Relaxed surfaces of NaLiMgSiTe4 (I-4)

Miller indices refer to the conventional cell with roughly a = 6.8 Å, c = 11.2 Å. A slab's termination, or an adsorbate's site, needn't be the most stable one. Unless it was free, the lattice is the bulk crystal's, which may come from another functional.

A (001) slab (6 Li, 6 Mg, 6 Na, 6 Si and 24 Te atoms), relaxed in r2SCAN+rVV10 with the first 20 atoms held:
48
Lattice="6.9968 0 0 0 13.9935 0 0 0 30.2324" pbc="T T F"
Mg 3.498 0 12.547
Li 0 3.498 12.547
Mg 3.498 6.997 12.547
Li 0 10.495 12.547
Te 2 2.022 13.746
Te 4.997 4.974 13.746
Te 2 9.019 13.746
Te 4.997 11.971 13.746
Na 0 0 15.116
Si 3.498 3.498 15.116
Na 0 6.997 15.116
Si 3.498 10.495 15.116
Te 4.974 2 16.487
Te 2.022 4.997 16.487
Te 4.974 8.997 16.487
Te 2.022 11.994 16.487
Li 3.498 0 17.685
Mg 0 3.498 17.685
Li 3.498 6.997 17.685
Mg 0 10.495 17.685
Te 1.326 1.461 8.283
Te 5.684 5.563 8.344
Te 5.455 12.392 8.406
Te 1.638 8.459 8.537
Li 3.356 0.001 9.246
Mg 6.892 10.297 9.402
Na 3.393 3.809 9.539
Si 6.912 0.066 9.685
Si 0.091 6.863 9.774
Na 3.428 10.305 10.299
Te 5.323 1.485 11.076
Te 1.361 12.534 11.21
Te 5.688 8.469 11.337
Te 1.499 5.496 11.388
Te 1.387 1.305 18.667
Te 5.575 5.726 18.99
Te 5.459 12.403 19.021
Te 1.678 8.569 19.112
Na 2.74 11.456 20.018
Si 6.764 0.246 20.317
Si 0.146 7.045 20.482
Mg 3.686 6.972 20.796
Te 5.415 2.08 21.143
Li 6.315 11.101 21.381
Na 2.289 2.064 21.554
Te 1.628 5.504 21.752
Te 5.673 8.448 21.971
Te 1.113 13.001 22.042
